Relaxed structures: In0.1875Ga0.8125As0.6875Sb0.3125/In0.125Al0.75Ga0.125As0.625Sb0.375 on InP(001)

Each layer is strained to the substrate's lattice, and an alloy is one quasirandom cell.

A superlattice of the two layers (Al18As35Ga22In8Sb13), relaxed in r2SCAN:
96
Lattice="8.3226 0 0 0 8.3226 0 0 0 35.3044" pbc="T T T"
In 0.097 8.301 0.692
Ga 0.028 4.188 0.831
Ga 4.153 4.245 0.822
Ga 4.063 8.216 0.767
As 2.109 4.193 2.247
As 6.232 4.171 2.214
As 2.156 8.294 2.304
Sb 6.172 8.321 2.293
Ga 2.131 2.096 3.644
Ga 6.204 2.201 3.731
Ga 6.235 6.129 3.711
Ga 2.106 6.231 3.677
As 0.031 2.172 5.011
As 0.01 6.155 5.017
As 4.167 6.229 5.093
As 4.138 2.091 5.158
Ga 0.072 4.173 6.456
Ga 4.082 4.201 6.486
In 8.299 8.317 6.523
Ga 4.177 8.273 6.559
As 2.072 4.271 7.878
Sb 6.237 4.164 7.995
As 2.16 8.202 7.989
As 6.162 8.297 8.089
In 2.124 2.119 9.354
Ga 2.037 6.189 9.448
Ga 6.184 2 9.498
Ga 6.295 6.296 9.569
As 0.04 6.161 10.94
Sb 8.271 2.153 11.023
Sb 4.125 6.232 11.092
Sb 4.191 2.092 11.179
Ga 8.315 4.264 12.572
In 0.107 8.211 12.571
Ga 4.179 4.188 12.743
Ga 4.048 8.305 12.695
As 2.04 4.181 14.044
As 6.292 4.208 14.082
As 2.137 8.319 14.216
Sb 6.183 8.301 14.184
Ga 2.049 2.141 15.526
Ga 2.083 6.195 15.513
Ga 6.282 2.213 15.571
Ga 6.245 6.128 15.623
As 4.156 2.231 16.895
As 4.129 6.106 16.916
As 0.01 2.11 17.003
As 0.036 6.217 16.95
In 4.152 0.006 18.328
Al 0.009 8.287 18.334
Al 0.026 4.198 18.377
Al 4.13 4.171 18.414
As 6.253 4.275 19.732
As 2.061 4.176 19.809
As 6.346 8.217 19.787
As 1.974 8.311 19.826
Al 1.986 2.081 21.153
In 6.341 2.097 21.224
Al 2.061 6.244 21.219
Al 6.261 6.235 21.264
As 0.034 6.235 22.649
As 4.125 6.243 22.636
As 0.142 2.088 22.748
Sb 4.048 2.076 22.771
Al 0.117 4.186 24.07
Ga 0.098 8.299 24.081
Al 4.04 4.311 24.192
Ga 4.055 8.186 24.188
As 2.026 4.216 25.631
Sb 6.288 4.21 25.605
As 2.036 8.275 25.634
Sb 6.275 8.281 25.623
Al 2.047 2.087 26.972
Al 1.954 6.241 27.083
Al 6.262 2.092 27.156
Al 6.401 6.237 27.279
Sb 4.107 2.156 28.635
Sb 4.12 6.18 28.597
Sb 0.045 2.065 28.729
As 0.077 6.251 28.712
Al 0.03 4.285 30.209
Al 4.126 4.194 30.292
Al 0.041 8.191 30.253
In 4.114 8.305 30.349
As 6.255 4.297 31.577
As 2.057 4.206 31.672
As 6.371 8.181 31.714
As 1.936 8.283 31.847
Al 1.963 2.142 33.062
In 6.362 2.116 33.071
Al 2.071 6.183 33.195
Al 6.242 6.196 33.181
Sb 4.071 2.086 34.626
As 0.116 2.224 34.641
As 0.002 6.096 34.558
As 4.149 6.214 34.595
